Relaxed structures: Pm-3m ZrRh3(110) on F-43m InAs(110)

4 cells of ZrRh3(110) on 3 of InAs(110), with [001] along [1-1-2]; the film is strained by −5.0% and −5.0% in the plane and +4.6% along its normal. The learned potential PET-MAD placed the film on the substrate, for up to three pairs of terminations. DFT then relaxed up to 6 Å on each side of the interface, with the rest of the substrate held and the rest of the film rigid, and the same atoms of each slab alone.

The interface (33 As, 33 In, 60 Rh and 20 Zr atoms), relaxed in r2SCAN+rVV10:
146
Lattice="4.3047 6.0877 0 -8.6093 6.0877 0 0 0 50.4" pbc="T T F"
As -2.147 1.722 6.951
As -6.452 7.81 6.951
As -2.147 7.81 6.951
In 0.003 0.433 7.683
In -4.302 6.521 7.683
In 0.003 6.521 7.683
In -2.143 3.034 9.262
In -6.447 9.122 9.262
In -2.143 9.122 9.262
As -4.296 4.554 9.385
As 0.009 4.554 9.385
As -4.296 10.642 9.385
In 0.003 0.021 11.537
As -2.148 1.553 11.478
In -4.301 6.109 11.537
In 0.003 6.109 11.537
As -6.453 7.641 11.478
As -2.148 7.641 11.478
In -2.152 3.044 13.654
In 2.152 3.044 13.654
As -4.305 4.566 13.654
As 0 4.566 13.654
In -2.152 9.132 13.654
As -4.305 10.653 13.654
In 0 0 15.807
As -2.152 1.522 15.807
In -4.305 6.088 15.807
In 0 6.088 15.807
As -6.457 7.61 15.807
As -2.152 7.61 15.807
In -2.152 3.044 17.959
In 2.152 3.044 17.959
As -4.305 4.566 17.959
As 0 4.566 17.959
In -2.152 9.132 17.959
As -4.305 10.653 17.959
In 0 0 20.111
As -2.152 1.522 20.111
In -4.305 6.088 20.111
In 0 6.088 20.111
As -6.457 7.61 20.111
As -2.152 7.61 20.111
In -2.152 3.044 22.264
In 2.152 3.044 22.264
As -4.305 4.566 22.264
As 0 4.566 22.264
In -2.152 9.132 22.264
As -4.305 10.653 22.264
In 0.045 0.128 24.302
As -2.167 7.509 24.316
In -4.364 6.092 24.39
As 2.107 7.557 24.391
In -0.026 5.994 24.46
As -6.433 7.749 24.565
As -4.209 4.333 26.346
In -2.19 9.166 26.297
As -4.226 10.82 26.429
In -2.024 2.761 26.68
In 2.143 3.361 26.721
As -0.161 4.646 26.719
In -4.561 5.909 28.36
As -2.934 8.089 28.599
In -7.757 5.586 28.813
As -1.826 1.417 29.102
In -1.228 5.589 29.086
As -6.326 9.125 29.504
Rh 0.351 1.775 30.235
Rh 2.846 5.281 30.243
Rh -3.88 9.475 30.325
Rh -5.935 6.623 30.463
Rh -1.553 8.058 30.511
Rh -1.74 3.395 30.582
Rh -3.707 4.973 30.65
Rh 0.652 6.758 30.562
Zr 0.555 4.28 31.686
Zr -5.971 4.279 31.909
Rh -8.076 5.758 31.923
Rh -1.563 5.792 31.918
Zr -3.741 7.307 31.934
Rh -5.936 8.866 31.94
Rh -3.813 2.773 32.082
Zr -1.596 1.22 32.157
Rh 0.577 2.034 33.398
Rh -1.571 3.561 33.415
Rh -3.777 5.047 33.441
Rh 2.658 4.987 33.421
Rh 0.515 6.513 33.427
Rh -5.919 6.589 33.37
Rh -1.629 8.079 33.427
Rh -3.806 9.584 33.397
Rh -5.93 4.28 34.826
Rh 0.534 4.269 34.843
Zr -8.075 5.801 34.82
Rh -3.777 7.315 34.848
Rh -1.616 1.237 34.88
Zr -3.766 2.75 34.867
Zr -1.626 5.802 34.886
Zr -5.92 8.829 34.926
Rh 0.53 1.992 36.297
Rh -1.622 3.514 36.297
Rh -3.774 5.035 36.297
Rh 2.683 5.036 36.297
Rh -5.927 6.558 36.297
Rh 0.53 6.558 36.297
Rh -1.622 8.079 36.297
Rh -3.774 9.601 36.297
Zr -1.622 1.231 37.748
Rh -3.774 2.753 37.748
Zr -5.927 4.275 37.748
Zr 0.53 4.275 37.748
Rh -8.079 5.796 37.748
Rh -1.622 5.796 37.748
Zr -3.774 7.318 37.748
Rh -5.927 8.84 37.748
Rh 0.528 1.994 39.183
Rh -1.619 3.511 39.185
Rh -3.777 5.037 39.183
Rh 2.68 5.037 39.183
Rh -5.924 6.555 39.185
Rh 0.533 6.555 39.185
Rh -1.625 8.081 39.183
Rh -3.771 9.598 39.185
Zr -3.775 2.753 40.61
Zr -8.08 5.797 40.61
Zr -1.623 5.797 40.61
Zr -5.928 8.841 40.61
Rh -1.622 1.23 40.673
Rh -5.927 4.274 40.673
Rh 0.53 4.274 40.673
Rh -3.774 7.317 40.673
Rh 0.535 1.987 42.101
Rh -1.627 3.517 42.101
Rh -3.769 5.031 42.101
Rh 2.688 5.031 42.101
Rh -5.932 6.56 42.101
Rh 0.525 6.56 42.101
Rh -1.617 8.075 42.101
Rh -3.779 9.604 42.101
Zr -1.622 1.23 43.418
Zr -5.926 4.273 43.418
Zr 0.531 4.273 43.418
Zr -3.774 7.317 43.418
Rh -3.775 2.752 43.488
Rh -8.079 5.796 43.488
Rh -1.622 5.796 43.488
Rh -5.927 8.84 43.488

The strained slab of Pm-3m ZrRh3(110) alone (60 Rh and 20 Zr atoms), relaxed in r2SCAN+rVV10:
80
Lattice="4.3047 6.0877 0 -8.6093 6.0877 0 0 0 25.92" pbc="T T F"
Rh 0.53 1.972 6.527
Rh -1.643 3.509 6.527
Rh -3.775 5.016 6.527
Rh 2.683 5.018 6.528
Rh -5.947 6.553 6.527
Rh 0.511 6.554 6.527
Rh -1.621 8.061 6.528
Rh -3.794 9.598 6.527
Zr -1.632 1.219 7.862
Rh -3.784 2.741 7.886
Zr -5.936 4.263 7.862
Zr 0.52 4.263 7.859
Rh -8.088 5.785 7.886
Rh -1.632 5.785 7.884
Zr -3.784 7.307 7.86
Rh -5.936 8.829 7.884
Rh 0.519 1.982 9.318
Rh -1.629 3.501 9.318
Rh -3.786 5.026 9.318
Rh 2.67 5.025 9.318
Rh -5.934 6.545 9.318
Rh 0.522 6.544 9.318
Rh -1.634 8.069 9.318
Rh -3.782 9.588 9.318
Rh -1.632 1.219 10.745
Rh -5.937 4.263 10.745
Rh 0.52 4.263 10.745
Rh -3.784 7.307 10.745
Zr -3.784 2.741 10.766
Zr -8.089 5.785 10.766
Zr -1.632 5.785 10.767
Zr -5.936 8.829 10.767
Rh 0.521 1.98 12.191
Rh -1.632 3.502 12.191
Rh -3.784 5.024 12.191
Rh 2.673 5.024 12.191
Rh -5.936 6.546 12.191
Rh 0.521 6.546 12.191
Rh -1.632 8.068 12.191
Rh -3.784 9.59 12.191
Zr -1.632 1.219 13.642
Rh -3.784 2.741 13.642
Zr -5.936 4.263 13.642
Zr 0.521 4.263 13.642
Rh -8.089 5.785 13.642
Rh -1.632 5.785 13.642
Zr -3.784 7.307 13.642
Rh -5.936 8.829 13.642
Rh 0.518 1.982 15.077
Rh -1.629 3.499 15.079
Rh -3.787 5.026 15.077
Rh 2.67 5.026 15.077
Rh -5.934 6.543 15.079
Rh 0.523 6.543 15.079
Rh -1.634 8.07 15.077
Rh -3.781 9.587 15.079
Zr -3.785 2.742 16.504
Zr -8.09 5.786 16.504
Zr -1.633 5.786 16.504
Zr -5.938 8.83 16.504
Rh -1.632 1.218 16.567
Rh -5.936 4.262 16.567
Rh 0.52 4.262 16.567
Rh -3.784 7.306 16.567
Rh 0.526 1.976 17.995
Rh -1.637 3.505 17.995
Rh -3.779 5.02 17.995
Rh 2.678 5.02 17.995
Rh -5.942 6.549 17.995
Rh 0.515 6.549 17.995
Rh -1.627 8.064 17.995
Rh -3.789 9.593 17.995
Zr -1.631 1.218 19.312
Zr -5.936 4.262 19.312
Zr 0.521 4.262 19.312
Zr -3.784 7.306 19.312
Rh -3.784 2.741 19.382
Rh -8.089 5.785 19.382
Rh -1.632 5.785 19.382
Rh -5.937 8.828 19.382

The interface (33 As, 33 In, 60 Rh and 20 Zr atoms), relaxed in r2SCAN+rVV10:
146
Lattice="4.3047 6.0877 0 -8.6093 6.0877 0 0 0 50.4" pbc="T T F"
As -2.147 1.722 6.86
As -6.452 7.81 6.86
As -2.147 7.81 6.86
In 0.003 0.433 7.592
In -4.302 6.521 7.592
In 0.003 6.521 7.592
In -2.143 3.034 9.171
In -6.447 9.122 9.171
In -2.143 9.122 9.171
As -4.296 4.554 9.294
As 0.009 4.554 9.294
As -4.296 10.642 9.294
In 0.003 0.021 11.446
As -2.148 1.553 11.387
In -4.301 6.109 11.446
In 0.003 6.109 11.446
As -6.453 7.641 11.387
As -2.148 7.641 11.387
In -2.152 3.044 13.563
In 2.152 3.044 13.563
As -4.305 4.566 13.563
As 0 4.566 13.563
In -2.152 9.132 13.563
As -4.305 10.653 13.563
In 0 0 15.715
As -2.152 1.522 15.715
In -4.305 6.088 15.715
In 0 6.088 15.715
As -6.457 7.61 15.715
As -2.152 7.61 15.715
In -2.152 3.044 17.868
In 2.152 3.044 17.868
As -4.305 4.566 17.868
As 0 4.566 17.868
In -2.152 9.132 17.868
As -4.305 10.653 17.868
In 0 0 20.02
As -2.152 1.522 20.02
In -4.305 6.088 20.02
In 0 6.088 20.02
As -6.457 7.61 20.02
As -2.152 7.61 20.02
In -2.152 3.044 22.172
In 2.152 3.044 22.172
As -4.305 4.566 22.172
As 0 4.566 22.172
In -2.152 9.132 22.172
As -4.305 10.653 22.172
In 0.036 6.248 24.2
As -6.44 7.539 24.25
In -0.019 0.018 24.279
As -2.21 7.583 24.293
As -2.105 1.641 24.432
In -4.316 5.983 24.408
In 2.098 3.162 26.194
As 0.038 4.775 26.33
As -4.23 10.531 26.314
In -2.029 8.966 26.516
In -2.083 3.207 26.653
As -4.348 4.597 26.677
In 3.992 6.212 28.176
As -7.139 8.124 28.452
In 0.707 5.52 28.766
As -1.806 7.535 28.809
As -1.581 2.567 29.346
In -5.019 5.155 29.299
Rh 0.423 3.443 30.388
Rh 2.537 6.465 30.416
Rh -3.561 7.03 30.4
Rh -1.978 9.297 30.564
Zr -1.819 5.101 30.736
Zr -5.992 7.995 30.833
Zr 0.315 8.027 30.752
Zr -3.918 11.027 30.868
Rh -3.947 4.257 31.941
Rh 0.376 1.189 32.026
Rh -1.743 2.719 32.016
Rh 2.506 4.218 32.048
Rh -6.036 5.722 32.014
Rh 0.383 5.711 32.007
Rh -1.763 7.283 32.317
Rh -3.916 8.803 32.32
Rh -1.79 4.942 33.544
Zr 2.549 6.504 33.544
Rh 0.434 8.075 33.519
Zr 0.396 3.457 33.572
Zr -3.947 6.471 33.618
Rh -6.095 7.996 33.603
Zr -1.731 9.598 33.642
Rh -3.892 11.117 33.577
Rh -1.759 2.701 35.021
Rh 2.542 4.233 35.019
Rh 0.392 5.756 34.983
Rh -1.754 7.266 35.039
Rh 0.381 1.186 35.057
Rh -3.896 4.218 35.063
Rh -6.073 5.757 35.075
Rh -3.91 8.795 35.051
Rh 0.39 3.468 36.469
Zr -1.762 4.99 36.469
Rh -3.914 6.512 36.469
Rh 2.543 6.512 36.469
Zr -6.067 8.034 36.469
Zr 0.39 8.034 36.469
Rh -1.762 9.556 36.469
Zr -3.914 11.078 36.469
Rh 0.39 1.185 37.92
Rh -1.762 2.707 37.92
Rh -3.915 4.229 37.92
Rh 2.542 4.229 37.92
Rh -6.067 5.751 37.92
Rh 0.39 5.751 37.92
Rh -1.762 7.273 37.92
Rh -3.914 8.795 37.92
Zr 0.389 3.469 39.346
Rh -1.762 4.989 39.344
Zr -3.916 6.513 39.346
Zr 2.541 6.513 39.346
Rh -6.067 8.033 39.344
Rh 0.39 8.033 39.344
Zr -1.763 9.557 39.346
Rh -3.915 11.077 39.344
Rh 0.391 1.184 40.782
Rh -1.764 2.708 40.783
Rh -3.914 4.228 40.782
Rh 2.543 4.228 40.782
Rh -6.069 5.752 40.783
Rh 0.388 5.752 40.783
Rh -1.761 7.271 40.782
Rh -3.916 8.796 40.783
Rh 0.39 3.467 42.209
Zr -1.763 4.99 42.229
Rh -3.915 6.511 42.209
Rh 2.542 6.511 42.209
Zr -6.067 8.034 42.229
Zr 0.39 8.034 42.229
Rh -1.763 9.555 42.209
Zr -3.915 11.078 42.229
Rh 0.374 1.195 43.571
Rh -1.742 2.691 43.571
Rh -3.93 4.239 43.571
Rh 2.526 4.239 43.571
Rh -6.046 5.734 43.571
Rh 0.411 5.734 43.571
Rh -1.778 7.283 43.571
Rh -3.894 8.778 43.571

The strained slab of Pm-3m ZrRh3(110) alone (60 Rh and 20 Zr atoms), relaxed in r2SCAN+rVV10:
80
Lattice="4.3047 6.0877 0 -8.6093 6.0877 0 0 0 25.92" pbc="T T F"
Rh 0.403 3.495 6.531
Rh -3.902 6.539 6.531
Rh 2.555 6.539 6.531
Rh -1.749 9.583 6.531
Zr -1.749 5.017 6.612
Zr -6.054 8.061 6.612
Zr 0.403 8.061 6.612
Zr -3.902 11.105 6.612
Rh 0.393 1.219 7.879
Rh -1.74 2.727 7.879
Rh -3.911 4.263 7.879
Rh 2.546 4.263 7.879
Rh -6.045 5.771 7.879
Rh 0.412 5.771 7.879
Rh -1.759 7.307 7.879
Rh -3.892 8.815 7.879
Rh -1.749 5.017 9.335
Rh -6.054 8.061 9.335
Rh 0.403 8.061 9.335
Rh -3.902 11.105 9.335
Zr 0.403 3.495 9.43
Zr -3.902 6.539 9.43
Zr 2.555 6.539 9.43
Zr -1.749 9.583 9.43
Rh 0.41 1.207 10.85
Rh -1.757 2.739 10.85
Rh -3.894 4.251 10.85
Rh 2.563 4.251 10.85
Rh -6.061 5.783 10.85
Rh 0.396 5.783 10.85
Rh -1.742 7.295 10.85
Rh -3.909 8.827 10.85
Rh 0.403 3.495 12.28
Zr -1.749 5.017 12.28
Rh -3.902 6.539 12.28
Rh 2.555 6.539 12.28
Zr -6.054 8.061 12.28
Zr 0.403 8.061 12.28
Rh -1.749 9.583 12.28
Zr -3.902 11.105 12.28
Rh 0.403 1.212 13.73
Rh -1.749 2.734 13.73
Rh -3.902 4.256 13.73
Rh 2.555 4.256 13.73
Rh -6.054 5.778 13.73
Rh 0.403 5.778 13.73
Rh -1.749 7.3 13.73
Rh -3.902 8.822 13.73
Zr 0.402 3.496 15.157
Rh -1.75 5.016 15.155
Zr -3.903 6.54 15.157
Zr 2.554 6.54 15.157
Rh -6.054 8.06 15.155
Rh 0.403 8.06 15.155
Zr -1.75 9.584 15.157
Rh -3.902 11.104 15.155
Rh 0.404 1.211 16.593
Rh -1.751 2.735 16.594
Rh -3.901 4.255 16.593
Rh 2.556 4.255 16.593
Rh -6.056 5.779 16.594
Rh 0.401 5.779 16.594
Rh -1.749 7.298 16.593
Rh -3.903 8.823 16.594
Rh 0.402 3.494 18.02
Zr -1.75 5.017 18.04
Rh -3.902 6.538 18.02
Rh 2.555 6.538 18.02
Zr -6.054 8.061 18.04
Zr 0.403 8.061 18.04
Rh -1.75 9.582 18.02
Zr -3.902 11.105 18.04
Rh 0.387 1.222 19.382
Rh -1.729 2.717 19.382
Rh -3.918 4.266 19.382
Rh 2.539 4.266 19.382
Rh -6.033 5.761 19.382
Rh 0.424 5.761 19.382
Rh -1.765 7.31 19.382
Rh -3.881 8.805 19.382
